Relaxed point defects in CsSnAlO4 (P21)

Each is one defect in a periodic cell, named by the atoms that it adds and removes. Nearby atoms may have rearranged, and its site needn't be the most stable one. Unless it was free, the lattice is the bulk crystal's, which may come from another functional.

One O vacancy (Al12Cs12O47Sn12), relaxed in r2SCAN:
83
Lattice="0.0046 5.797 -9.4047 9.5875 0 9.4499 19.1841 -5.797 0.0905" pbc="T T T"
O 9.081 2.702 -7.323
O 19.666 -0.371 -7.239
O 11.883 1.858 -6.715
O 16.994 -0.859 -6.475
Al 13.587 1.565 -6.547
Sn 5.456 4.509 -6.324
O 14.129 1.259 -4.899
Cs 7.903 1.533 -4.783
Cs 21.007 -1.345 -4.629
Cs 17.305 1.698 -4.618
O 14.602 -1.594 -4.457
O 4.922 4.202 -4.483
Sn 4.196 1.628 -3.057
Sn 13.707 1.627 -3.042
O 11.797 1.93 -2.874
O 2.298 1.995 -2.87
Al 5.557 4.493 -2.876
O 7.267 4.863 -2.888
Al 15.193 -1.279 -2.847
O 16.909 -0.899 -2.838
O 18.807 -3.263 -2.052
O 10.111 -0.212 -2.067
O 4.712 -0.007 -2.124
O 14.257 0.004 -2.101
O 9.159 2.519 -2.061
O 5.188 2.98 -2.052
O 14.866 -2.785 -1.989
O 14.711 2.973 -2.047
O 19.797 -0.218 -1.868
O 23.865 -0.026 -1.948
Al 0.994 1.47 -1.818
Sn 8.643 -1.42 -1.658
Al 10.537 1.473 -1.742
Sn 8.713 4.378 -1.69
Sn 18.29 -1.446 -1.59
Al 20.08 1.462 -1.507
O 20.714 -4.176 -0.061
O 11.137 1.669 -0.101
Cs 12.598 -1.372 -0.048
Cs 12.623 4.395 -0.031
Cs 22.263 -1.561 0.054
O 7.958 -1.23 0.143
Cs 6.6 1.495 0.14
Cs 16.158 1.461 0.138
O 8.113 4.55 0.148
Cs 16.254 -4.335 0.189
O 17.572 -1.32 0.202
Sn 20.065 1.471 1.377
Sn 10.497 1.481 1.726
Sn 20.089 -4.31 1.773
Al 8.606 -1.441 1.776
Al 18.204 -1.415 1.848
Al 27.857 -1.399 1.896
O 9.983 -0.365 2.037
O 14.513 -2.922 2.141
O 19.526 -0.312 2.116
O 14.026 0.082 2.116
O 23.672 0.059 2.117
O 18.621 -3.106 2.187
O 4.41 0.101 2.184
O 9.062 2.719 2.174
O 14.51 2.892 2.178
O 24.202 -2.944 2.33
O 7.35 -0.926 2.904
O 21.515 -3.761 2.966
O 16.916 -0.974 2.964
Al 13.65 1.578 2.965
O 11.927 1.898 2.972
Al 23.211 -4.181 3.091
Sn 15.011 -1.295 3.092
Sn 24.686 -1.243 3.158
Cs 11.313 -1.459 4.576
Cs 21.037 -1.084 4.64
O 14.317 1.289 4.56
Cs 7.7 1.625 4.747
O 23.643 -4.486 4.754
O 14.454 -1.641 4.921
Al 15.114 -1.33 6.516
O 16.851 -1.079 6.474
Sn 23.335 -4.145 6.624
O 21.516 -3.711 7.174
O 10.167 -0.206 7.267
O 18.734 -3.295 7.532
